Relaxed surfaces of Zr2Ta2C3 (R-3m)

Miller indices refer to the conventional cell with roughly a = 3.2 Å, c = 31.2 Å. A slab's termination, or an adsorbate's site, needn't be the most stable one. Unless it was free, the lattice is the bulk crystal's, which may come from another functional.

A (10-17) slab with CTa2Zr2 beyond the crystal's formula (C28Ta20Zr20), relaxed in r2SCAN:
68
Lattice="3.2324 0 0 0 24.4927 0 0 0 24.9731" pbc="T T F"
Zr 0 1.447 7.708
Zr 0 5.134 7.748
Ta 1.616 10.775 7.742
C 0 12.142 7.666
Zr 1.616 13.913 7.721
C 0 15.537 7.66
C 1.616 24.345 7.663
C 1.616 6.752 7.776
Zr 1.616 17.165 7.841
Ta 0 22.94 7.803
C 0 18.99 7.867
Ta 0 8.202 8.115
Ta 1.616 20.357 8.197
C 0 4.796 9.929
Ta 0 12.222 9.925
Ta 1.616 24.433 9.938
C 0 1.419 9.972
Zr 1.616 3.119 9.997
C 1.616 13.685 9.998
Zr 0 15.395 10.046
C 1.616 17.038 10.071
Zr 1.616 6.438 10.177
C 0 8.183 10.215
Zr 0 18.649 10.275
C 1.616 20.398 10.302
Ta 1.616 9.689 10.415
Ta 0 21.897 10.494
Ta 0 1.422 12.168
Ta 1.616 13.666 12.223
C 1.616 2.912 12.296
Zr 0 4.63 12.327
C 1.616 6.28 12.441
C 0 15.14 12.378
Zr 1.616 16.861 12.431
Zr 0 7.934 12.542
C 0 18.515 12.532
C 1.616 9.655 12.595
Zr 1.616 20.165 12.646
C 0 21.883 12.677
Ta 0 11.129 12.75
Ta 1.616 23.373 12.805
Ta 1.616 2.897 14.479
Ta 0 15.106 14.558
C 0 4.397 14.671
Zr 1.616 6.145 14.698
C 1.616 16.611 14.758
Zr 0 18.357 14.796
C 0 7.757 14.902
Zr 1.616 9.4 14.927
Ta 0 0.362 15.035
C 0 11.109 14.975
Ta 1.616 12.573 15.048
C 1.616 19.998 15.044
Zr 0 21.676 14.977
C 1.616 23.375 15.001
Ta 0 4.438 16.777
Ta 1.616 16.593 16.858
C 1.616 5.805 17.106
Zr 0 7.63 17.132
Ta 1.616 1.854 17.171
Ta 0 14.02 17.231
C 0 18.042 17.197
Zr 1.616 19.66 17.225
C 0 0.45 17.31
C 1.616 9.257 17.313
Zr 0 10.881 17.252
C 1.616 12.653 17.308
Zr 1.616 23.348 17.265

A (10-17) slab with Zr2 beyond the crystal's formula (C30Ta20Zr22), relaxed in r2SCAN:
72
Lattice="3.2324 0 0 0 24.4927 0 0 0 27.341" pbc="T T F"
C 1.616 3.195 7.63
Zr 0 1.501 7.742
Zr 0 4.656 7.742
C 1.616 24.314 7.7
Zr 1.616 17.403 7.779
Ta 0 22.944 7.797
C 0 19.004 7.853
Ta 1.616 20.436 8.191
C 0 4.831 9.916
C 1.616 16.991 9.933
C 0 1.403 10.015
Zr 1.616 3.116 10.022
C 1.616 13.571 10.028
Zr 0 15.299 9.989
Ta 1.616 24.428 9.966
Zr 1.616 6.52 10.137
Ta 0 12.193 10.107
C 0 8.278 10.211
Zr 0 18.649 10.228
C 1.616 20.409 10.288
Ta 1.616 9.666 10.538
Ta 0 21.904 10.493
Ta 0 1.435 12.216
Zr 0 4.648 12.327
Ta 1.616 13.672 12.259
C 0 15.146 12.308
C 1.616 2.913 12.351
C 1.616 6.301 12.365
Zr 1.616 16.853 12.352
C 0 18.507 12.486
Zr 0 7.926 12.605
C 1.616 9.662 12.645
Zr 1.616 20.164 12.611
C 0 21.896 12.657
Ta 0 11.153 12.814
Ta 1.616 23.376 12.822
Ta 1.616 2.912 14.519
Ta 0 15.135 14.527
C 0 4.392 14.684
Zr 1.616 6.124 14.73
C 1.616 16.626 14.696
Zr 0 18.362 14.736
C 0 7.781 14.855
Zr 1.616 9.435 14.989
C 0 11.142 15.033
C 1.616 19.987 14.976
Zr 0 21.639 15.014
C 1.616 23.375 14.99
Ta 0 0.36 15.125
Ta 1.616 12.615 15.082
Ta 0 4.383 16.849
Ta 1.616 16.622 16.803
C 1.616 5.878 17.053
Zr 0 7.638 17.113
C 0 18.01 17.13
Ta 0 14.095 17.234
Zr 1.616 19.767 17.204
C 0 0.392 17.326
C 1.616 12.716 17.313
Zr 1.616 23.172 17.319
Ta 1.616 1.86 17.375
C 1.616 9.296 17.408
Zr 0 10.989 17.352
C 0 21.457 17.425
Ta 1.616 5.851 19.15
Ta 0 3.344 19.544
C 0 7.284 19.488
Zr 0 0.294 19.599
C 1.616 1.974 19.641
Zr 1.616 8.885 19.562
Zr 0 21.632 19.599
C 1.616 23.093 19.711

A (10-17) slab with C2Zr4 beyond the crystal's formula (C26Ta16Zr20), relaxed in r2SCAN:
62
Lattice="3.2324 0 0 0 24.4927 0 0 0 24.9731" pbc="T T F"
C 1.616 3.065 7.518
Zr 0 4.531 7.591
Zr 0 1.366 7.68
C 1.616 24.174 7.685
C 0 15.442 7.806
Ta 0 22.814 7.841
Zr 1.616 13.928 7.901
Zr 1.616 17.147 8.014
C 0 18.898 8.011
Ta 1.616 20.275 8.326
C 0 4.77 9.758
C 0 1.335 9.949
Zr 1.616 3.052 9.906
Zr 1.616 6.475 9.958
C 0 8.243 10.02
Ta 1.616 24.355 9.953
Ta 0 12.244 10.065
C 1.616 13.676 10.122
Zr 0 15.394 10.209
C 1.616 17.02 10.249
Ta 1.616 9.641 10.329
Zr 0 18.636 10.441
C 1.616 20.359 10.443
Ta 0 21.843 10.578
Ta 0 1.419 12.145
C 1.616 2.905 12.23
Zr 0 4.637 12.171
C 1.616 6.278 12.208
Zr 0 7.908 12.401
C 1.616 9.624 12.435
Ta 1.616 13.688 12.353
C 0 15.171 12.539
Ta 0 11.107 12.621
Zr 1.616 16.887 12.572
C 0 21.89 12.743
C 0 18.517 12.765
Zr 1.616 20.157 12.802
Ta 1.616 23.376 12.828
Ta 1.616 2.952 14.395
C 0 4.436 14.53
Zr 1.616 6.159 14.532
Ta 0 15.154 14.644
C 0 7.775 14.724
Zr 1.616 9.4 14.764
C 0 11.118 14.851
Ta 1.616 12.551 14.908
Ta 0 0.44 15.021
C 1.616 16.551 14.954
Zr 0 18.32 15.015
C 1.616 23.459 15.024
Zr 0 21.742 15.067
C 1.616 20.024 15.215
Ta 0 4.52 16.647
C 1.616 5.897 16.962
Zr 0 7.648 16.959
Ta 1.616 1.981 17.133
Zr 0 10.867 17.072
C 1.616 9.353 17.168
C 0 0.62 17.288
Zr 1.616 23.429 17.293
Zr 1.616 20.264 17.382
C 0 21.729 17.455

A (10-17) slab with CTa2Zr2 beyond the crystal's formula (C13Ta10Zr10), relaxed in r2SCAN:
33
Lattice="3.2324 0 0 -1.6162 12.2464 0 0 0 24.9731" pbc="T T F"
Zr 0.002 1.487 7.717
C 0.002 12.141 7.653
Zr 0.001 5.131 7.794
C 1.617 6.749 7.83
Ta 1.618 10.736 7.794
Ta 0.001 8.185 8.178
Ta 0.002 12.206 9.934
C 0.001 1.434 9.982
Zr 1.617 3.127 10.023
C 0 4.797 9.967
Zr 1.617 6.436 10.237
C 0 8.176 10.273
Ta 1.616 9.677 10.481
Ta 0 1.417 12.175
C 1.617 2.908 12.315
Zr 0 4.622 12.366
C 1.616 6.274 12.487
Zr 0 7.927 12.607
C 1.615 9.641 12.658
Ta 0 11.132 12.798
Ta 1.616 2.871 14.492
C 0 4.373 14.7
Zr 1.616 6.112 14.736
Ta -0.002 0.342 15.04
C 0 7.751 15.006
Zr 1.615 9.421 14.95
C -0.001 11.114 14.991
Ta -0.001 4.364 16.795
C 1.615 5.799 17.143
Ta 1.615 1.813 17.179
Zr -0.001 7.417 17.179
C -0.002 0.408 17.32
Zr -0.002 11.061 17.256

A (10-17) slab with C2Zr4 beyond the crystal's formula (C26Ta16Zr20), relaxed in r2SCAN:
62
Lattice="3.2324 0 0 0 24.4927 0 0 0 26.9802" pbc="T T F"
C 1.616 8.907 7.529
Zr 0 10.438 7.587
Zr 0 7.297 7.718
C 0 10.748 9.734
C 1.616 19.563 9.831
C 1.616 22.964 9.811
Ta 1.616 5.884 9.935
C 0 7.312 9.93
Zr 1.616 9.034 9.901
Ta 0 18.203 9.936
Zr 0 21.341 9.883
Zr 0 0.099 10.007
C 1.616 1.905 10.018
Zr 1.616 12.448 9.953
C 0 14.22 10.018
Ta 0 3.284 10.32
Ta 1.616 15.605 10.34
Ta 0 7.43 12.116
Ta 1.616 19.656 12.095
C 1.616 8.899 12.23
Zr 0 10.625 12.181
C 1.616 12.258 12.217
C 0 21.126 12.156
Zr 1.616 22.838 12.206
C 0 24.475 12.252
Zr 1.616 1.608 12.426
C 0 3.341 12.427
Zr 0 13.891 12.413
C 1.616 15.623 12.457
Ta 1.616 4.84 12.586
Ta 0 17.118 12.609
Ta 1.616 8.9 14.394
Ta 0 21.114 14.372
C 1.616 22.609 14.524
C 0 10.398 14.553
Zr 1.616 12.132 14.555
Zr 0 24.341 14.567
C 0 13.757 14.728
C 1.616 1.481 14.763
Zr 0 3.114 14.799
C 1.616 4.841 14.75
Zr 1.616 15.394 14.774
C 0 17.106 14.824
Ta 0 6.309 14.864
Ta 1.616 18.576 14.886
Ta 1.616 22.627 16.64
Ta 0 10.456 16.66
Zr 1.616 1.292 17.027
Ta 1.616 7.856 17.045
C 1.616 11.834 16.962
Zr 0 13.64 16.973
Ta 0 20.029 17.044
C 0 24.012 16.962
Zr 1.616 4.705 17.079
C 0 6.428 17.05
Zr 0 16.891 17.097
C 1.616 18.669 17.149
C 0 2.992 17.246
C 1.616 15.268 17.17
Zr 0 6.443 19.263
Zr 0 3.301 19.394
C 1.616 4.832 19.451
